Relaxed crystal structures

MgZnSi2As4 (I-4), relaxed in r2SCANh:
{"group": "I-4", "cell": {"a": 5.737, "c": 10.859}, "sites": [["Mg", "2a", 0, 0, 0], ["Zn", "2c", 0, 0.5, 0.25], ["Si", "2b", 0, 0, 0.5], ["Si", "2d", 0, 0.5, 0.75], ["As", "8g", 0.2247, 0.2429, 0.6281]]}

Mg8Zn7GeSi16As32 (I-4), relaxed in r2SCANh:
{"group": "I-4", "cell": {"a": 11.54, "c": 21.66}, "sites": [["Mg", "8g", 0.0005, 0.2496, 0.125], ["Mg", "8g", 0.0014, 0.2516, 0.6257], ["Zn", "2a", 0, 0, 0], ["Zn", "4f", 0, 0.5, 0.5005], ["Zn", "8g", 0.2494, 0.7501, 0.2496], ["Ge", "2b", 0, 0, 0.5], ["Si", "2c", 0, 0.5, 0.25], ["Si", "2d", 0, 0.5, 0.75], ["Si", "4e", 0, 0, 0.2505], ["Si", "8g", 0.0004, 0.2529, 0.3746], ["Si", "8g", 0.0004, 0.7506, 0.8746], ["Si", "8g", 0.2459, 0.2459, 0.9995], ["As", "8g", 0.1113, 0.8708, 0.3115], ["As", "8g", 0.1117, 0.3711, 0.8108], ["As", "8g", 0.1125, 0.3729, 0.3108], ["As", "8g", 0.1124, 0.8712, 0.8102], ["As", "8g", 0.1182, 0.135, 0.9386], ["As", "8g", 0.1211, 0.639, 0.9391], ["As", "8g", 0.1217, 0.6373, 0.4397], ["As", "8g", 0.1301, 0.1466, 0.4357]]}

Mg8Zn7PbSi16As32 (I-4), no spin, relaxed in r2SCANh:
{"group": "I-4", "cell": {"a": 11.58, "c": 21.68}, "sites": [["Mg", "8g", 0.001, 0.2493, 0.1246], ["Mg", "8g", 0.0032, 0.2541, 0.6275], ["Zn", "2a", 0, 0, 0], ["Zn", "4f", 0, 0.5, 0.5005], ["Zn", "8g", 0.2489, 0.7501, 0.2493], ["Pb", "2b", 0, 0, 0.5], ["Si", "2c", 0, 0.5, 0.25], ["Si", "2d", 0, 0.5, 0.75], ["Si", "4e", 0, 0, 0.2505], ["Si", "8g", 0.0013, 0.2554, 0.3738], ["Si", "8g", 0.001, 0.751, 0.8746], ["Si", "8g", 0.244, 0.2438, 0.9989], ["As", "8g", 0.1102, 0.87, 0.3116], ["As", "8g", 0.1103, 0.3706, 0.8104], ["As", "8g", 0.1129, 0.375, 0.3105], ["As", "8g", 0.1127, 0.8712, 0.8099], ["As", "8g", 0.116, 0.1335, 0.9385], ["As", "8g", 0.1212, 0.6395, 0.9393], ["As", "8g", 0.1215, 0.6377, 0.4401], ["As", "8g", 0.1404, 0.1545, 0.4297]]}

Mg8Zn7Si17As32 (I-4), no spin, relaxed in r2SCANh:
{"group": "I-4", "cell": {"a": 11.606, "c": 21.367}, "sites": [["Mg", "8g", 0.0007, 0.2499, 0.1253], ["Mg", "8g", 0.0005, 0.2509, 0.6244], ["Zn", "2a", 0, 0, 0], ["Zn", "4f", 0, 0.5, 0.5006], ["Zn", "8g", 0.2499, 0.7502, 0.2495], ["Si", "2b", 0, 0, 0.5], ["Si", "2c", 0, 0.5, 0.25], ["Si", "2d", 0, 0.5, 0.75], ["Si", "4e", 0, 0, 0.2507], ["Si", "8g", -0.0007, 0.251, 0.3754], ["Si", "8g", 0.0001, 0.7513, 0.8746], ["Si", "8g", 0.2458, 0.2458, 0.9996], ["As", "8g", 0.1118, 0.8714, 0.3117], ["As", "8g", 0.1117, 0.3712, 0.8112], ["As", "8g", 0.1115, 0.3714, 0.3112], ["As", "8g", 0.1118, 0.8713, 0.81], ["As", "8g", 0.1188, 0.1349, 0.9384], ["As", "8g", 0.1208, 0.64, 0.9389], ["As", "8g", 0.1218, 0.6376, 0.4397], ["As", "8g", 0.1253, 0.1431, 0.4394]]}

Mg7CdZn8Si16As32 (I-4), relaxed in r2SCANh:
{"group": "I-4", "cell": {"a": 11.469, "c": 21.768}, "sites": [["Mg", "2a", 0, 0, 0], ["Mg", "4f", 0, 0.5, 0.0001], ["Mg", "8g", 0.2499, 0.2501, 0.2501], ["Cd", "2b", 0, 0, 0.5], ["Zn", "8g", 0.0002, 0.2502, 0.125], ["Zn", "8g", 0.0007, 0.251, 0.6256], ["Si", "2c", 0, 0.5, 0.25], ["Si", "2d", 0, 0.5, 0.75], ["Si", "4e", 0, 0, 0.2499], ["Si", "8g", 0.0001, 0.75, 0.3749], ["Si", "8g", 0.0001, 0.7502, 0.875], ["Si", "8g", 0.2498, 0.75, 0], ["As", "8g", 0.1119, 0.3784, 0.814], ["As", "8g", 0.1122, 0.3788, 0.3141], ["As", "8g", 0.1124, 0.8786, 0.314], ["As", "8g", 0.1125, 0.8787, 0.8141], ["As", "8g", 0.1285, 0.6377, 0.936], ["As", "8g", 0.1286, 0.1374, 0.9359], ["As", "8g", 0.1285, 0.638, 0.436], ["As", "8g", 0.1307, 0.1381, 0.4347]]}

SrMg7Zn8Si16As32 (I-4), relaxed in r2SCANh:
{"group": "I-4", "cell": {"a": 11.569, "c": 21.677}, "sites": [["Sr", "2a", 0, 0, 0], ["Mg", "2b", 0, 0, 0.5], ["Mg", "4f", 0, 0.5, 0.0004], ["Mg", "8g", 0.2491, 0.2497, 0.7489], ["Zn", "8g", 0.0011, 0.751, 0.6252], ["Zn", "8g", 0.0027, 0.7467, 0.1266], ["Si", "2c", 0, 0.5, 0.25], ["Si", "2d", 0, 0.5, 0.75], ["Si", "4e", 0, 0, 0.2493], ["Si", "8g", 0.0009, 0.2493, 0.3745], ["Si", "8g", 0.0013, 0.7456, 0.8743], ["Si", "8g", 0.2449, 0.245, 0.5013], ["As", "8g", 0.1108, 0.1227, 0.8148], ["As", "8g", 0.1106, 0.6214, 0.3137], ["As", "8g", 0.1125, 0.122, 0.3127], ["As", "8g", 0.1125, 0.6182, 0.8136], ["As", "8g", 0.1237, 0.8662, 0.4351], ["As", "8g", 0.1282, 0.3604, 0.4363], ["As", "8g", 0.1294, 0.3627, 0.9368], ["As", "8g", 0.1435, 0.8477, 0.9283]]}

Mg8Zn7GeSi16As32 (I-4), relaxed in HSEsol:
{"group": "I-4", "cell": {"a": 11.501, "c": 21.514}, "sites": [["Mg", "8g", 0.0007, 0.2497, 0.1251], ["Mg", "8g", 0.0016, 0.2516, 0.6255], ["Zn", "2a", 0, 0, 0], ["Zn", "4f", 0, 0.5, 0.5005], ["Zn", "8g", 0.2494, 0.7501, 0.2495], ["Ge", "2b", 0, 0, 0.5], ["Si", "2c", 0, 0.5, 0.25], ["Si", "2d", 0, 0.5, 0.75], ["Si", "4e", 0, 0, 0.2505], ["Si", "8g", 0.0002, 0.2527, 0.3747], ["Si", "8g", 0.0003, 0.7507, 0.8746], ["Si", "8g", 0.2457, 0.2457, 0.9995], ["As", "8g", 0.1112, 0.8706, 0.3114], ["As", "8g", 0.1117, 0.371, 0.8108], ["As", "8g", 0.1122, 0.3726, 0.3108], ["As", "8g", 0.1123, 0.871, 0.8101], ["As", "8g", 0.1181, 0.1348, 0.9385], ["As", "8g", 0.1209, 0.6393, 0.9392], ["As", "8g", 0.1215, 0.6375, 0.4399], ["As", "8g", 0.1298, 0.1464, 0.4359]]}

MgZnSi2As4 (I-4), relaxed in HSEsol:
{"group": "I-4", "cell": {"a": 5.713, "c": 10.807}, "sites": [["Mg", "2a", 0, 0, 0], ["Zn", "2c", 0, 0.5, 0.25], ["Si", "2b", 0, 0, 0.5], ["Si", "2d", 0, 0.5, 0.75], ["As", "8g", 0.2245, 0.2425, 0.6284]]}

Mg8Zn8Si16BiAs31 (P1), relaxed in HSEsol:
{"group": "P1", "cell": {"a": 11.452, "b": 11.478, "c": 13.555, "alpha": 115.13, "beta": 114.99, "gamma": 90.12}, "sites": [["Mg", "1a", 0, 0, 0], ["Mg", "1a", 0.0278, 0.0262, 0.5214], ["Mg", "1a", 0.0271, 0.5253, 0.0209], ["Mg", "1a", 0.027, 0.5285, 0.5222], ["Mg", "1a", 0.5252, 0.0269, 0.0215], ["Mg", "1a", 0.5313, 0.0251, 0.525], ["Mg", "1a", 0.5261, 0.526, 0.0199], ["Mg", "1a", 0.5271, 0.5241, 0.5201], ["Zn", "1a", 0.146, 0.4183, 0.2841], ["Zn", "1a", 0.1516, 0.402, 0.7669], ["Zn", "1a", 0.1535, 0.9009, 0.2723], ["Zn", "1a", 0.1531, 0.9026, 0.7707], ["Zn", "1a", 0.6509, 0.3997, 0.2708], ["Zn", "1a", 0.6532, 0.4017, 0.7715], ["Zn", "1a", 0.6531, 0.8986, 0.2716], ["Zn", "1a", 0.6504, 0.8995, 0.7704], ["Si", "1a", 0.2767, 0.2794, 0.013], ["Si", "1a", 0.4095, 0.1453, 0.278], ["Si", "1a", 0.2787, 0.2757, 0.522], ["Si", "1a", 0.404, 0.1513, 0.77], ["Si", "1a", 0.2781, 0.7749, 0.0216], ["Si", "1a", 0.402, 0.6511, 0.271], ["Si", "1a", 0.2773, 0.7782, 0.522], ["Si", "1a", 0.4027, 0.6517, 0.7711], ["Si", "1a", 0.7762, 0.2769, 0.0215], ["Si", "1a", 0.9018, 0.1511, 0.2715], ["Si", "1a", 0.7791, 0.2751, 0.5209], ["Si", "1a", 0.9026, 0.1521, 0.7698], ["Si", "1a", 0.7761, 0.7754, 0.0224], ["Si", "1a", 0.8997, 0.6523, 0.2713], ["Si", "1a", 0.7772, 0.7753, 0.5217], ["Si", "1a", 0.9022, 0.6481, 0.7699], ["Bi", "1a", 0.212, 0.2135, 0.1459], ["As", "1a", 0.0914, 0.3245, 0.3975], ["As", "1a", 0.4551, 0.4633, 0.1495], ["As", "1a", 0.3379, 0.0972, 0.3986], ["As", "1a", 0.2303, 0.2189, 0.6494], ["As", "1a", 0.0904, 0.3268, 0.8874], ["As", "1a", 0.4545, 0.462, 0.65], ["As", "1a", 0.3353, 0.1013, 0.8905], ["As", "1a", 0.2291, 0.7186, 0.1496], ["As", "1a", 0.0912, 0.8238, 0.3927], ["As", "1a", 0.457, 0.958, 0.1506], ["As", "1a", 0.3363, 0.6033, 0.396], ["As", "1a", 0.2301, 0.72, 0.6498], ["As", "1a", 0.0929, 0.8187, 0.8888], ["As", "1a", 0.4543, 0.9613, 0.6503], ["As", "1a", 0.3344, 0.5996, 0.8918], ["As", "1a", 0.7291, 0.2187, 0.1495], ["As", "1a", 0.594, 0.3221, 0.3942], ["As", "1a", 0.9509, 0.4644, 0.1499], ["As", "1a", 0.8343, 0.0981, 0.3922], ["As", "1a", 0.7302, 0.22, 0.6493], ["As", "1a", 0.5924, 0.3255, 0.8931], ["As", "1a", 0.953, 0.4609, 0.6474], ["As", "1a", 0.829, 0.1018, 0.8884], ["As", "1a", 0.7273, 0.7181, 0.1494], ["As", "1a", 0.5926, 0.8235, 0.3938], ["As", "1a", 0.9529, 0.9598, 0.1515], ["As", "1a", 0.8333, 0.5993, 0.3927], ["As", "1a", 0.7298, 0.7184, 0.6504], ["As", "1a", 0.5924, 0.8252, 0.8945], ["As", "1a", 0.9535, 0.9614, 0.6495], ["As", "1a", 0.835, 0.6006, 0.894]]}

Mg7HgZn8Si16As32 (I-4), relaxed in r2SCANh:
{"group": "I-4", "cell": {"a": 11.47, "c": 21.768}, "sites": [["Mg", "2a", 0, 0, 0], ["Mg", "4f", 0, 0.5, 0.0001], ["Mg", "8g", 0.2499, 0.2501, 0.2501], ["Hg", "2b", 0, 0, 0.5], ["Zn", "8g", 0.0002, 0.2503, 0.125], ["Zn", "8g", 0.0011, 0.2511, 0.6257], ["Si", "2c", 0, 0.5, 0.25], ["Si", "2d", 0, 0.5, 0.75], ["Si", "4e", 0, 0, 0.2499], ["Si", "8g", 0.0002, 0.7503, 0.3749], ["Si", "8g", 0, 0.7503, 0.875], ["Si", "8g", 0.2498, 0.7499, 0.9999], ["As", "8g", 0.1118, 0.3783, 0.814], ["As", "8g", 0.1122, 0.3787, 0.3142], ["As", "8g", 0.1125, 0.8787, 0.314], ["As", "8g", 0.1126, 0.8787, 0.8141], ["As", "8g", 0.1284, 0.6381, 0.436], ["As", "8g", 0.1283, 0.6376, 0.936], ["As", "8g", 0.1289, 0.1373, 0.9359], ["As", "8g", 0.1311, 0.1376, 0.4346]]}

CaMg7Zn8Si16As32 (I-4), relaxed in r2SCANh:
{"group": "I-4", "cell": {"a": 11.535, "c": 21.698}, "sites": [["Ca", "2a", 0, 0, 0], ["Mg", "2b", 0, 0, 0.5], ["Mg", "4f", 0, 0.5, 0.0004], ["Mg", "8g", 0.2493, 0.2497, 0.7495], ["Zn", "8g", 0.0013, 0.7481, 0.1258], ["Zn", "8g", 0.0008, 0.7507, 0.6252], ["Si", "2c", 0, 0.5, 0.25], ["Si", "2d", 0, 0.5, 0.75], ["Si", "4e", 0, 0, 0.2494], ["Si", "8g", 0.0006, 0.2496, 0.3746], ["Si", "8g", 0.0009, 0.7468, 0.8745], ["Si", "8g", 0.2463, 0.2463, 0.5008], ["As", "8g", 0.1112, 0.1222, 0.8147], ["As", "8g", 0.1114, 0.6214, 0.3138], ["As", "8g", 0.1123, 0.1218, 0.3131], ["As", "8g", 0.1126, 0.6193, 0.8137], ["As", "8g", 0.1252, 0.865, 0.4353], ["As", "8g", 0.1284, 0.361, 0.4361], ["As", "8g", 0.1292, 0.3628, 0.9364], ["As", "8g", 0.1378, 0.8524, 0.9316]]}

Mg8BeZn7Si16As32 (I-4), relaxed in r2SCANh:
{"group": "I-4", "cell": {"a": 11.429, "c": 21.738}, "sites": [["Mg", "8g", 0.0012, 0.2482, 0.124], ["Mg", "8g", 0.0007, 0.2502, 0.6251], ["Be", "2a", 0, 0, 0], ["Zn", "2b", 0, 0, 0.5], ["Zn", "4f", 0, 0.5, 0.5003], ["Zn", "8g", 0.2494, 0.2498, 0.2501], ["Si", "2c", 0, 0.5, 0.25], ["Si", "2d", 0, 0.5, 0.75], ["Si", "4e", 0, 0, 0.2503], ["Si", "8g", 0.0004, 0.7495, 0.3753], ["Si", "8g", 0.0005, 0.2473, 0.8756], ["Si", "8g", 0.2469, 0.2471, 0.9997], ["As", "8g", 0.1123, 0.1286, 0.3114], ["As", "8g", 0.1121, 0.6303, 0.8112], ["As", "8g", 0.1134, 0.1281, 0.8105], ["As", "8g", 0.1132, 0.6282, 0.3112], ["As", "8g", 0.1137, 0.8698, 0.9425], ["As", "8g", 0.1213, 0.3623, 0.9386], ["As", "8g", 0.1217, 0.3633, 0.4391], ["As", "8g", 0.1236, 0.8604, 0.4395]]}

Mg8Zn8Si16SbAs31 (P1), relaxed in r2SCANh:
{"group": "P1", "cell": {"a": 11.491, "b": 11.506, "c": 13.611, "alpha": 115.09, "beta": 114.98, "gamma": 90.03}, "sites": [["Mg", "1a", 0, 0, 0], ["Mg", "1a", 0.0181, 0.0163, 0.5132], ["Mg", "1a", 0.0177, 0.5159, 0.0132], ["Mg", "1a", 0.0176, 0.5181, 0.5139], ["Mg", "1a", 0.5166, 0.0169, 0.0133], ["Mg", "1a", 0.5207, 0.0157, 0.5159], ["Mg", "1a", 0.5174, 0.5167, 0.012], ["Mg", "1a", 0.5173, 0.515, 0.5122], ["Zn", "1a", 0.138, 0.4015, 0.2707], ["Zn", "1a", 0.1423, 0.3919, 0.7601], ["Zn", "1a", 0.1434, 0.891, 0.2637], ["Zn", "1a", 0.1431, 0.8921, 0.7627], ["Zn", "1a", 0.642, 0.3903, 0.2628], ["Zn", "1a", 0.6434, 0.3917, 0.7633], ["Zn", "1a", 0.6436, 0.8893, 0.2634], ["Zn", "1a", 0.6412, 0.8898, 0.7622], ["Si", "1a", 0.2682, 0.2694, 0.0062], ["Si", "1a", 0.3997, 0.1368, 0.2691], ["Si", "1a", 0.2686, 0.2662, 0.5137], ["Si", "1a", 0.394, 0.1413, 0.7619], ["Si", "1a", 0.2682, 0.7654, 0.0132], ["Si", "1a", 0.3926, 0.6415, 0.2631], ["Si", "1a", 0.2678, 0.7677, 0.5135], ["Si", "1a", 0.393, 0.6417, 0.763], ["Si", "1a", 0.767, 0.2667, 0.0131], ["Si", "1a", 0.8926, 0.1414, 0.2636], ["Si", "1a", 0.7697, 0.2659, 0.5134], ["Si", "1a", 0.8929, 0.1418, 0.7622], ["Si", "1a", 0.767, 0.7658, 0.0139], ["Si", "1a", 0.8912, 0.6419, 0.2631], ["Si", "1a", 0.7677, 0.7657, 0.5135], ["Si", "1a", 0.8927, 0.6393, 0.7623], ["Sb", "1a", 0.2109, 0.2062, 0.1393], ["As", "1a", 0.0819, 0.315, 0.3883], ["As", "1a", 0.4459, 0.4538, 0.1412], ["As", "1a", 0.3274, 0.088, 0.3891], ["As", "1a", 0.2203, 0.2087, 0.641], ["As", "1a", 0.081, 0.3165, 0.8809], ["As", "1a", 0.4446, 0.452, 0.6415], ["As", "1a", 0.3258, 0.0907, 0.8827], ["As", "1a", 0.2195, 0.7087, 0.1412], ["As", "1a", 0.0818, 0.8142, 0.3848], ["As", "1a", 0.4467, 0.9488, 0.1417], ["As", "1a", 0.3257, 0.5921, 0.3867], ["As", "1a", 0.2202, 0.7096, 0.6413], ["As", "1a", 0.0827, 0.8111, 0.8823], ["As", "1a", 0.4445, 0.9514, 0.6414], ["As", "1a", 0.325, 0.5897, 0.884], ["As", "1a", 0.7196, 0.2087, 0.1412], ["As", "1a", 0.5845, 0.3134, 0.3864], ["As", "1a", 0.9422, 0.4535, 0.1414], ["As", "1a", 0.8251, 0.0888, 0.3846], ["As", "1a", 0.7204, 0.2097, 0.6412], ["As", "1a", 0.5826, 0.3154, 0.8849], ["As", "1a", 0.9439, 0.4516, 0.64], ["As", "1a", 0.8209, 0.0908, 0.8815], ["As", "1a", 0.7186, 0.7084, 0.1412], ["As", "1a", 0.5829, 0.8142, 0.3856], ["As", "1a", 0.9434, 0.9505, 0.1426], ["As", "1a", 0.8244, 0.5896, 0.3848], ["As", "1a", 0.7198, 0.7082, 0.6416], ["As", "1a", 0.5826, 0.8151, 0.8859], ["As", "1a", 0.944, 0.9516, 0.6411], ["As", "1a", 0.8254, 0.5904, 0.8856]]}

Mg8Zn7SnSi16As32 (I-4), relaxed in r2SCANh:
{"group": "I-4", "cell": {"a": 11.649, "c": 21.398}, "sites": [["Mg", "8g", 0.0013, 0.2496, 0.125], ["Mg", "8g", 0.0023, 0.2536, 0.6266], ["Zn", "2a", 0, 0, 0], ["Zn", "4f", 0, 0.5, 0.5007], ["Zn", "8g", 0.2492, 0.7502, 0.2494], ["Sn", "2b", 0, 0, 0.5], ["Si", "2c", 0, 0.5, 0.25], ["Si", "2d", 0, 0.5, 0.75], ["Si", "4e", 0, 0, 0.2508], ["Si", "8g", 0.0009, 0.2544, 0.3744], ["Si", "8g", 0.0005, 0.7515, 0.8744], ["Si", "8g", 0.2433, 0.7566, 0.0009], ["As", "8g", 0.1103, 0.3705, 0.8107], ["As", "8g", 0.1101, 0.8705, 0.312], ["As", "8g", 0.1121, 0.3739, 0.3106], ["As", "8g", 0.1119, 0.8713, 0.8097], ["As", "8g", 0.1166, 0.1332, 0.9382], ["As", "8g", 0.1208, 0.6406, 0.9391], ["As", "8g", 0.1217, 0.6379, 0.4402], ["As", "8g", 0.1373, 0.1527, 0.4326]]}
